Relaxed crystal structures

CsK(ClO4)2 (R-3m), relaxed in r2SCAN+rVV10:
{"group": "R-3m", "cell": {"a": 5.656, "c": 21.186}, "sites": [["Cs", "3a", 0, 0, 0], ["K", "3b", 0, 0, 0.5], ["Cl", "6c", 0, 0, 0.2347], ["O", "6c", 0, 0, 0.1663], ["O", "18h", 0.1392, 0.8608, 0.258]]}

K2Ca3O4 (R-3m), relaxed in r2SCAN+rVV10:
{"group": "R-3m", "cell": {"a": 3.469, "c": 48.566}, "sites": [["Ca", "3a", 0, 0, 0], ["O", "6c", 0, 0, 0.3056], ["Ca", "6c", 0, 0, 0.3897], ["O", "6c", 0, 0, 0.0831], ["K", "6c", 0, 0, 0.2199]]}

KNa5O3 (R-3m), relaxed in r2SCAN+rVV10:
{"group": "R-3m", "cell": {"a": 3.903, "c": 62.959}, "sites": [["K", "6c", 0, 0, 0.1892], ["Na", "6c", 0, 0, 0.3459], ["Na", "6c", 0, 0, 0.0374], ["Na", "6c", 0, 0, 0.2708], ["Na", "6c", 0, 0, 0.4208], ["Na", "6c", 0, 0, 0.1123], ["O", "6c", 0, 0, 0.3083], ["O", "6c", 0, 0, 0.0749], ["O", "6c", 0, 0, 0.4584]]}

K2Sr8O9 (R-3m), relaxed in r2SCAN+rVV10:
{"group": "R-3m", "cell": {"a": 3.664, "c": 88.972}, "sites": [["K", "6c", 0, 0, 0.1475], ["Sr", "6c", 0, 0, 0.3167], ["Sr", "6c", 0, 0, 0.0498], ["Sr", "6c", 0, 0, 0.4163], ["Sr", "6c", 0, 0, 0.2172], ["O", "3a", 0, 0, 0], ["O", "6c", 0, 0, 0.3665], ["O", "6c", 0, 0, 0.267], ["O", "6c", 0, 0, 0.0995], ["O", "6c", 0, 0, 0.4658]]}

K2Sr5O6 (R-3m), relaxed in r2SCAN+rVV10:
{"group": "R-3m", "cell": {"a": 3.681, "c": 61.725}, "sites": [["K", "6c", 0, 0, 0.1404], ["Sr", "3a", 0, 0, 0], ["Sr", "6c", 0, 0, 0.381], ["Sr", "6c", 0, 0, 0.238], ["O", "6c", 0, 0, 0.3095], ["O", "6c", 0, 0, 0.0715], ["O", "6c", 0, 0, 0.4522]]}

K2Na8O5 (R-3m), relaxed in r2SCAN+rVV10:
{"group": "R-3m", "cell": {"a": 3.909, "c": 53.457}, "sites": [["K", "6c", 0, 0, 0.1402], ["Na", "6c", 0, 0, 0.3187], ["Na", "6c", 0, 0, 0.0442], ["Na", "6c", 0, 0, 0.4068], ["Na", "6c", 0, 0, 0.2306], ["O", "3a", 0, 0, 0], ["O", "6c", 0, 0, 0.2746], ["O", "6c", 0, 0, 0.4511]]}

KAlSiO4 (R-3m), relaxed in r2SCAN+rVV10:
{"group": "R-3m", "cell": {"a": 5.437, "c": 24.02}, "sites": [["K", "6c", 0, 0, 0.1311], ["Si", "6c", 0, 0, 0.2646], ["Al", "6c", 0, 0, 0.4018], ["O", "6c", 0, 0, 0.3306], ["O", "18h", 0.5068, 0.4932, 0.0952]]}
